Relaxed crystal structures

Y2Mn3Cu (R-3m), relaxed in r2SCAN+rVV10:
{"group": "R-3m", "cell": {"a": 5.425, "c": 13.402}, "sites": [["Y", "6c", 0, 0, 0.3751], ["Mn", "9d", 0.5, 0, 0.5], ["Cu", "3a", 0, 0, 0]]}

Y2Mn3Cu (P63/mmc), relaxed in r2SCAN+rVV10:
{"group": "P6_3/mmc", "cell": {"a": 5.426, "c": 8.815}, "sites": [["Y", "4f", "1/3", "2/3", 0.0598], ["Cu", "2a", 0, 0, 0], ["Mn", "6h", 0.8362, 0.6724, 0.25]]}

Y4Mn5Al3 (C2/m), relaxed in r2SCAN+rVV10:
{"group": "C2/m", "cell": {"a": 9.491, "b": 5.511, "c": 11.175, "beta": 124.96}, "sites": [["Y", "4i", 0.3754, 0, 0.3154], ["Y", "4i", 0.623, 0, 0.1886], ["Al", "2a", 0, 0, 0], ["Al", "4i", -0.0018, 0, 0.2535], ["Mn", "2c", 0, 0, 0.5], ["Mn", "4e", 0.25, 0.25, 0], ["Mn", "4f", 0.25, 0.25, 0.5]]}

Y4Mn5Ga3 (C2/m), relaxed in r2SCAN+rVV10:
{"group": "C2/m", "cell": {"a": 9.436, "b": 5.434, "c": 11.154, "beta": 125.32}, "sites": [["Y", "4i", 0.3747, 0, 0.3152], ["Y", "4i", 0.6216, 0, 0.1886], ["Ga", "2a", 0, 0, 0], ["Ga", "4i", -0.003, 0, 0.2561], ["Mn", "2c", 0, 0, 0.5], ["Mn", "4e", 0.25, 0.25, 0], ["Mn", "4f", 0.25, 0.25, 0.5]]}

Y3Mn4ZnAl (C2/m), relaxed in r2SCAN+rVV10:
{"group": "C2/m", "cell": {"a": 9.615, "b": 5.485, "c": 16.564, "beta": 125.82}, "sites": [["Y", "4i", 0.3731, 0, 0.2092], ["Y", "4i", 0.6219, 0, 0.1246], ["Y", "4i", 0.3795, 0, 0.5439], ["Al", "2a", 0, 0, 0], ["Al", "2c", 0, 0, 0.5], ["Zn", "4i", -0.0066, 0, 0.1663], ["Mn", "4e", 0.25, 0.25, 0], ["Mn", "4i", -0.0062, 0, 0.3334], ["Mn", "8j", 0.2418, 0.2466, 0.3302]]}

Y3Mn4ZnAl (C2/m), relaxed in r2SCAN+rVV10:
{"group": "C2/m", "cell": {"a": 18.229, "b": 5.557, "c": 7.682, "beta": 114.45}, "sites": [["Y", "4i", 0.9155, 0, 0.5406], ["Y", "4i", 0.2498, 0, 0.8735], ["Y", "4i", 0.5832, 0, 0.2074], ["Al", "2a", 0, 0, 0], ["Al", "2d", 0, 0.5, 0.5], ["Zn", "4i", 0.1676, 0, 0.1671], ["Mn", "4i", 0.3326, 0, 0.335], ["Mn", "4f", 0.25, 0.25, 0.5], ["Mn", "8j", 0.0866, 0.2499, 0.8343]]}

Y3Mn4ZnGa (C2/m), relaxed in r2SCAN+rVV10:
{"group": "C2/m", "cell": {"a": 18.328, "b": 5.473, "c": 7.696, "beta": 114.76}, "sites": [["Y", "4i", 0.9156, 0, 0.5416], ["Y", "4i", 0.2479, 0, 0.8697], ["Y", "4i", 0.5847, 0, 0.2054], ["Zn", "2a", 0, 0, 0], ["Zn", "2d", 0, 0.5, 0.5], ["Ga", "4i", 0.17, 0, 0.1669], ["Mn", "4i", 0.3344, 0, 0.3357], ["Mn", "4f", 0.25, 0.25, 0.5], ["Mn", "8j", 0.0826, 0.2497, 0.8327]]}

Y2PtGe3 (P6/mmm), relaxed in r2SCAN+rVV10:
{"group": "P6/mmm", "cell": {"a": 8.338, "c": 4.076}, "sites": [["Y", "1a", 0, 0, 0], ["Y", "3f", 0.5, 0, 0], ["Pt", "2d", "1/3", "2/3", 0.5], ["Ge", "6m", 0.1672, 0.3344, 0.5]]}
